Relaxed surfaces of TaClBr3 (C2/m)

Miller indices refer to the conventional cell with roughly a = 12.9 Å, b = 7.1 Å, c = 8.9 Å, beta = 131.5°. A slab's termination, or an adsorbate's site, needn't be the most stable one. Unless it was free, the lattice is the bulk crystal's, which may come from another functional.

A (001) slab (12 Br, 4 Cl and 4 Ta atoms), relaxed in r2SCAN:
20
Lattice="7.0471 0 0 -3.5236 6.6715 0 0 0 24.3012" pbc="T T F"
Cl 3.524 0.694 7.505
Br -1.729 4.26 7.45
Br 1.729 4.26 7.45
Br 0 0.611 7.604
Ta -1.498 6.16 8.99
Ta 1.498 6.16 8.99
Br 3.524 5.041 10.376
Br 1.795 1.395 10.527
Br 5.252 1.395 10.527
Cl 0 4.959 10.476
Cl 0 0.181 13.825
Br -1.795 3.745 13.774
Br 1.795 3.745 13.774
Br 3.524 0.1 13.925
Ta -2.025 5.652 15.311
Ta 2.025 5.652 15.311
Br 0 4.529 16.697
Cl 3.524 4.447 16.796
Br 1.729 0.881 16.851
Br 5.318 0.881 16.851

A (100) slab (18 Br, 6 Cl and 6 Ta atoms), relaxed in r2SCAN:
30
Lattice="7.0471 0 0 0 8.8274 0 0 0 28.2513" pbc="T T F"
Cl 0 8.6 7.451
Br 3.524 8.615 7.577
Br 1.729 2.43 9.053
Br 5.318 2.43 9.053
Ta 1.498 0 9.352
Ta 5.549 0 9.352
Br 1.73 6.399 9.639
Br 5.317 6.399 9.639
Br 3.524 0.214 11.119
Cl 0 0.228 11.249
Cl 3.524 3.945 12.228
Br 0 3.959 12.356
Br 1.794 6.602 13.832
Br 5.253 6.602 13.832
Ta 2.026 4.171 14.126
Ta 5.021 4.171 14.126
Br 1.794 1.74 14.419
Br 5.253 1.74 14.419
Br 0 4.383 15.895
Cl 3.524 4.397 16.023
Cl 0 8.114 17.003
Br 3.524 8.128 17.132
Br 1.73 1.943 18.612
Br 5.317 1.943 18.612
Ta 1.498 8.342 18.9
Ta 5.549 8.342 18.9
Br 1.729 5.912 19.199
Br 5.318 5.912 19.199
Br 3.524 8.555 20.674
Cl 0 8.569 20.801

A (40-3) slab (24 Br, 8 Cl and 8 Ta atoms), relaxed in r2SCAN:
40
Lattice="7.0471 0 0 -3.5236 14.7993 0 0 0 28.3038" pbc="T T F"
Br -1.796 12.959 7.47
Br 1.796 12.959 7.47
Cl 3.524 10.721 9.627
Br 0 10.847 9.64
Ta -2.025 12.615 9.888
Ta 2.025 12.615 9.888
Br 0 14.381 10.139
Cl 3.524 14.507 10.164
Br -1.728 7.268 10.294
Br 1.728 7.268 10.294
Br -1.793 12.274 12.314
Br 1.793 12.274 12.314
Cl 0 5.041 12.459
Br 3.524 5.167 12.473
Ta -1.498 6.936 12.718
Ta 1.498 6.936 12.718
Br 3.524 8.699 12.963
Cl 0 8.828 12.985
Br 1.794 1.608 13.161
Br 5.253 1.608 13.161
Br 1.73 6.596 15.143
Br 5.318 6.596 15.143
Cl 0 14.176 15.318
Br 3.524 14.304 15.341
Ta 2.025 1.269 15.586
Ta 5.022 1.269 15.586
Br 0 3.037 15.831
Cl 3.524 3.163 15.845
Br -1.793 10.73 15.989
Br 1.793 10.73 15.989
Br 1.796 0.937 18.009
Br 5.251 0.937 18.009
Cl 3.524 8.496 18.14
Br 0 8.623 18.165
Ta -2.025 10.389 18.416
Ta 2.025 10.389 18.416
Br 0 12.156 18.664
Cl 3.524 12.283 18.677
Br -1.796 10.045 20.834
Br 1.796 10.045 20.834
